Relaxed structures: I-42d AgAlSe2(101) on P-4m2 AlInAs2(100) [zincblende (110)]

2 cells of AgAlSe2(101) on 3 of AlInAs2(100), with [010] along [001]; the film is strained by +0.1% and −1.3% in the plane and +0.8% along its normal. The learned potential PET-MAD placed the film on the substrate, for up to three pairs of terminations. DFT then relaxed up to 6 Å on each side of the interface, with the rest of the substrate held and the rest of the film rigid, and the same atoms of each slab alone.

The strained slab of I-42d AgAlSe2(101) alone (16 Ag, 16 Al and 32 Se atoms), relaxed in r2SCAN+rVV10:
64
Lattice="0 5.8982 0 -12.4194 0 0 0 0 33.6" pbc="T T F"
Se -9.53 2.49 6.889
Se -3.319 5.437 6.888
Ag -1.844 1.408 7.491
Ag -8.058 4.363 7.49
Ag -4.608 1.318 8.23
Ag -10.819 4.265 8.238
Se -7.035 0.317 8.776
Se -0.826 3.264 8.776
Al -8.999 1.732 9.053
Al -2.791 4.68 9.053
Se -10.865 0.407 9.828
Se -4.656 3.353 9.829
Al -0.385 1.651 10.495
Al -6.593 4.6 10.494
Se -2.192 0.169 10.942
Se -8.402 3.12 10.943
Ag -4.183 1.675 11.804
Ag -10.394 4.625 11.802
Se -12.294 2.907 12.46
Se -6.084 5.856 12.46
Ag -8 1.656 13.107
Ag -1.79 4.606 13.107
Se -10.002 0.167 13.973
Se -3.792 3.116 13.973
Al -11.816 1.646 14.433
Al -5.607 4.596 14.433
Se -1.304 0.373 15.1
Se -7.514 3.322 15.1
Al -3.213 1.648 15.761
Al -9.423 4.597 15.761
Se -5.031 0.172 16.218
Se -11.241 3.121 16.218
Ag -7.042 1.648 17.085
Ag -0.832 4.597 17.085
Se -2.755 2.907 17.738
Se -8.964 5.856 17.738
Ag -10.88 1.656 18.385
Ag -4.67 4.606 18.385
Se -0.463 0.167 19.251
Se -6.673 3.116 19.251
Al -2.277 1.646 19.711
Al -8.487 4.596 19.711
Se -4.184 0.373 20.378
Se -10.394 3.322 20.378
Al -6.093 1.648 21.04
Al -12.303 4.597 21.04
Se -7.912 0.172 21.496
Se -1.702 3.121 21.496
Ag -9.92 1.645 22.41
Ag -3.71 4.594 22.41
Se -5.639 2.896 23.012
Se -11.849 5.845 23.012
Ag -1.151 1.836 23.727
Ag -7.361 4.785 23.727
Se -3.233 0.309 24.433
Se -9.442 3.258 24.433
Al -5.177 1.668 25.039
Al -11.387 4.617 25.039
Al -9.059 1.27 25.596
Al -2.85 4.219 25.596
Se -6.948 0.31 25.888
Se -0.739 3.259 25.888
Se -10.789 0.253 26.712
Se -4.579 3.203 26.712

The interface (16 Ag, 34 Al, 36 As, 18 In and 32 Se atoms), relaxed in r2SCAN+rVV10:
136
Lattice="0 5.8982 0 -12.4194 0 0 0 0 60.48" pbc="T T F"
As -10.351 4.077 7.93
As -6.212 4.077 7.93
As -2.072 4.077 7.93
In -8.281 5.458 8.585
In -4.142 5.458 8.585
In -0.002 5.458 8.585
Al -10.348 2.947 10.112
Al -6.208 2.947 10.112
Al -2.068 2.947 10.112
As -8.278 1.599 10.176
As -4.139 1.599 10.176
As 0.001 1.599 10.176
As -10.346 4.267 12.233
As -6.206 4.267 12.233
As -2.066 4.267 12.233
In -12.415 5.884 12.272
In -8.275 5.884 12.272
In -4.136 5.884 12.272
As -8.28 1.601 14.317
As -4.14 1.601 14.317
As 0 1.601 14.317
Al -10.35 2.949 14.317
Al -6.21 2.949 14.317
Al -2.07 2.949 14.317
In -8.28 0 16.387
In -4.14 0 16.387
In 0 0 16.387
As -10.35 4.297 16.387
As -6.21 4.297 16.387
As -2.07 4.297 16.387
As -8.28 1.601 18.457
As -4.14 1.601 18.457
As 0 1.601 18.457
Al -10.35 2.949 18.457
Al -6.21 2.949 18.457
Al -2.07 2.949 18.457
In -8.28 0 20.527
In -4.14 0 20.527
In 0 0 20.527
As -10.35 4.297 20.527
As -6.21 4.297 20.527
As -2.07 4.297 20.527
As -8.28 1.601 22.597
As -4.14 1.601 22.597
As 0 1.601 22.597
Al -10.35 2.949 22.597
Al -6.21 2.949 22.597
Al -2.07 2.949 22.597
In -8.28 0 24.667
In -4.14 0 24.667
In 0 0 24.667
As -10.35 4.297 24.667
As -6.21 4.297 24.667
As -2.07 4.297 24.667
As -12.415 1.601 26.749
As -4.13 1.619 26.686
Al -6.206 2.934 26.71
Al -2.069 2.957 26.716
As -8.291 1.576 26.791
Al -10.352 2.948 26.766
As -6.106 4.325 28.715
In -0.053 0.017 28.833
In -4.08 0.131 28.821
As -2.089 4.306 28.758
In -8.253 5.748 28.794
As -10.407 4.287 28.904
Al -6.053 2.784 30.604
As -8.207 1.498 30.843
As -0.143 1.781 30.847
Al -10.28 2.802 30.882
Al -2.386 3.128 30.912
As -4.133 1.419 31.038
Se -12.395 0.245 32.73
Se -6.582 3.904 32.738
Al -2.111 4.723 32.968
Al -7.987 1.998 33.199
Se -10.095 3.236 33.469
Se -3.583 0.279 34.164
Al -11.933 1.936 34.427
Al -5.577 5.085 34.568
Se -1.16 3.544 34.898
Se -7.52 0.568 35.022
Ag -9.522 4.816 35.633
Ag -3.167 2.248 35.901
Se -11.362 0.733 36.407
Se -5.288 3.675 36.479
Ag -7.2 2.046 37.149
Ag -0.955 5.016 37.101
Se -2.992 0.556 37.952
Se -9.202 3.506 37.952
Al -11.016 2.026 38.412
Al -4.806 4.975 38.412
Se -6.713 0.35 39.079
Se -0.504 3.299 39.079
Al -2.413 2.025 39.741
Al -8.623 4.974 39.741
Se -10.441 0.551 40.197
Se -4.231 3.5 40.197
Ag -6.242 2.024 41.065
Ag -0.032 4.973 41.065
Se -1.954 0.765 41.718
Se -8.164 3.714 41.718
Ag -10.08 2.016 42.365
Ag -3.87 4.965 42.365
Se -5.873 0.556 43.231
Se -12.082 3.506 43.231
Al -1.477 2.026 43.691
Al -7.687 4.975 43.691
Se -9.594 0.35 44.358
Se -3.384 3.299 44.358
Al -5.293 2.025 45.019
Al -11.503 4.974 45.019
Se -0.902 0.551 45.476
Se -7.112 3.5 45.476
Ag -9.122 2.024 46.344
Ag -2.912 4.973 46.344
Se -4.835 0.765 46.997
Se -11.045 3.714 46.997
Ag -0.541 2.016 47.643
Ag -6.751 4.965 47.643
Se -8.739 0.562 48.513
Se -2.529 3.511 48.513
Al -4.337 2.029 48.96
Al -10.547 4.978 48.96
Se -0.067 0.327 49.617
Se -6.276 3.276 49.617
Al -8.14 1.95 50.402
Al -1.93 4.899 50.402
Se -3.897 0.415 50.68
Se -10.107 3.364 50.68
Ag -0.112 2.357 51.219
Ag -6.322 5.306 51.219
Ag -2.878 2.272 51.957
Ag -9.087 5.221 51.957
Se -7.609 1.189 52.564
Se -1.399 4.138 52.564

The strained slab of I-42d AgAlSe2(101) alone (16 Ag, 16 Al and 32 Se atoms), relaxed in r2SCAN+rVV10:
64
Lattice="0 5.8982 0 -12.4194 0 0 0 0 33.6" pbc="T T F"
Se -0.114 0.48 6.892
Se -6.323 3.429 6.892
Se -3.951 0.4 7.695
Se -10.16 3.349 7.695
Al -8.046 2.399 8.001
Al -1.836 5.348 8.001
Al -11.928 2.007 8.57
Al -5.719 4.956 8.57
Se -7.664 0.413 9.168
Se -1.454 3.362 9.168
Ag -3.54 1.812 9.852
Ag -9.75 4.761 9.852
Se -11.451 0.778 10.583
Se -5.242 3.728 10.583
Ag -7.168 2.017 11.188
Ag -0.959 4.966 11.188
Se -2.971 0.556 12.101
Se -9.181 3.506 12.101
Al -10.995 2.026 12.561
Al -4.786 4.975 12.561
Se -6.693 0.35 13.228
Se -0.483 3.299 13.228
Al -2.392 2.025 13.889
Al -8.602 4.974 13.889
Se -10.42 0.551 14.346
Se -4.21 3.5 14.346
Ag -6.221 2.024 15.214
Ag -0.011 4.973 15.214
Se -1.934 0.765 15.867
Se -8.143 3.714 15.867
Ag -10.059 2.016 16.513
Ag -3.85 4.965 16.513
Se -5.852 0.556 17.379
Se -12.062 3.506 17.379
Al -1.456 2.026 17.839
Al -7.666 4.975 17.839
Se -9.573 0.35 18.506
Se -3.363 3.299 18.506
Al -5.273 2.025 19.168
Al -11.482 4.974 19.168
Se -0.881 0.551 19.624
Se -7.091 3.5 19.624
Ag -9.101 2.024 20.492
Ag -2.892 4.973 20.492
Se -4.814 0.765 21.145
Se -11.024 3.714 21.145
Ag -0.52 2.016 21.792
Ag -6.73 4.965 21.792
Se -8.718 0.562 22.661
Se -2.508 3.511 22.661
Al -4.316 2.029 23.108
Al -10.526 4.978 23.108
Se -0.046 0.327 23.765
Se -6.256 3.276 23.765
Al -8.119 1.95 24.55
Al -1.91 4.899 24.55
Se -3.877 0.415 24.828
Se -10.086 3.364 24.828
Ag -0.092 2.357 25.367
Ag -6.301 5.306 25.367
Ag -2.857 2.272 26.105
Ag -9.067 5.221 26.105
Se -7.588 1.189 26.713
Se -1.379 4.138 26.713

The interface (16 Ag, 34 Al, 36 As, 18 In and 32 Se atoms), relaxed in r2SCAN+rVV10:
136
Lattice="0 5.8982 0 -12.4194 0 0 0 0 60.48" pbc="T T F"
As -8.284 1.471 7.808
As -4.144 1.471 7.808
As -0.004 1.471 7.808
Al -10.353 2.555 8.55
Al -6.213 2.555 8.55
Al -2.074 2.555 8.55
In -12.418 0.035 10.039
In -8.278 0.035 10.039
In -4.138 0.035 10.039
As -10.349 4.321 10.218
As -6.209 4.321 10.218
As -2.07 4.321 10.218
As -8.28 1.577 12.205
As -4.14 1.577 12.205
As 0 1.577 12.205
Al -10.35 2.933 12.26
Al -6.21 2.933 12.26
Al -2.07 2.933 12.26
In -8.28 0 14.303
In -4.14 0 14.303
In 0 0 14.303
As -10.35 4.297 14.303
As -6.21 4.297 14.303
As -2.07 4.297 14.303
As -8.28 1.601 16.373
As -4.14 1.601 16.373
As 0 1.601 16.373
Al -10.35 2.949 16.373
Al -6.21 2.949 16.373
Al -2.07 2.949 16.373
In -8.28 0 18.443
In -4.14 0 18.443
In 0 0 18.443
As -10.35 4.297 18.443
As -6.21 4.297 18.443
As -2.07 4.297 18.443
As -8.28 1.601 20.513
As -4.14 1.601 20.513
As 0 1.601 20.513
Al -10.35 2.949 20.513
Al -6.21 2.949 20.513
Al -2.07 2.949 20.513
In -8.28 0 22.582
In -4.14 0 22.582
In 0 0 22.582
As -10.35 4.297 22.582
As -6.21 4.297 22.582
As -2.07 4.297 22.582
As -8.28 1.601 24.652
As -4.14 1.601 24.652
As 0 1.601 24.652
Al -10.35 2.949 24.652
Al -6.21 2.949 24.652
Al -2.07 2.949 24.652
As -2.063 4.346 26.626
In -12.395 0.002 26.723
In -4.16 0 26.709
As -10.335 4.287 26.741
In -8.292 0.03 26.771
As -6.235 4.29 26.763
As -4.075 1.672 28.726
Al -1.958 3.038 28.68
As 0.001 1.537 28.814
Al -10.427 2.944 28.82
Al -6.194 2.886 28.817
As -8.316 1.634 28.91
In -3.984 5.65 30.441
As -2.03 4.062 30.831
As -10.588 4.538 30.782
In -8.255 5.747 30.818
As -6.166 4.208 30.898
In -0.418 0.202 31.098
Se -10.318 3.12 32.764
Se -4.13 0.481 33.04
Al -0.033 1.783 33.208
Al -5.88 4.803 33.291
Se -7.944 0.193 33.623
Se -1.635 3.272 34.132
Al -9.815 4.82 34.496
Al -3.529 2.036 34.719
Se -11.486 0.512 35.036
Se -5.512 3.337 35.114
Ag -7.515 1.725 35.789
Ag -1.072 5.043 36
Se -9.288 3.614 36.499
Se -3.158 0.63 36.616
Ag -11.241 1.969 37.247
Ag -5.086 4.855 37.206
Se -7.077 0.452 38.074
Se -0.868 3.401 38.074
Al -2.682 1.921 38.534
Al -8.892 4.87 38.534
Se -10.799 0.245 39.201
Se -4.589 3.194 39.201
Al -6.498 1.92 39.863
Al -0.288 4.869 39.863
Se -2.106 0.447 40.319
Se -8.316 3.396 40.319
Ag -10.327 1.92 41.187
Ag -4.117 4.869 41.187
Se -6.04 0.66 41.84
Se -12.249 3.609 41.84
Ag -1.746 1.911 42.487
Ag -7.955 4.86 42.487
Se -9.958 0.452 43.353
Se -3.748 3.401 43.353
Al -5.562 1.921 43.813
Al -11.772 4.87 43.813
Se -1.26 0.245 44.48
Se -7.469 3.194 44.48
Al -9.378 1.92 45.141
Al -3.169 4.869 45.141
Se -4.987 0.447 45.598
Se -11.197 3.396 45.598
Ag -0.788 1.92 46.466
Ag -6.998 4.869 46.466
Se -8.92 0.66 47.119
Se -2.71 3.609 47.119
Ag -4.626 1.911 47.765
Ag -10.836 4.86 47.765
Se -0.405 0.458 48.635
Se -6.614 3.407 48.635
Al -8.422 1.924 49.082
Al -2.213 4.873 49.082
Se -4.152 0.223 49.739
Se -10.362 3.172 49.739
Al -12.225 1.845 50.524
Al -6.015 4.794 50.524
Se -7.982 0.31 50.802
Se -1.773 3.259 50.802
Ag -4.197 2.252 51.341
Ag -10.407 5.202 51.341
Ag -6.963 2.167 52.079
Ag -0.753 5.117 52.079
Se -11.694 1.084 52.686
Se -5.484 4.033 52.686
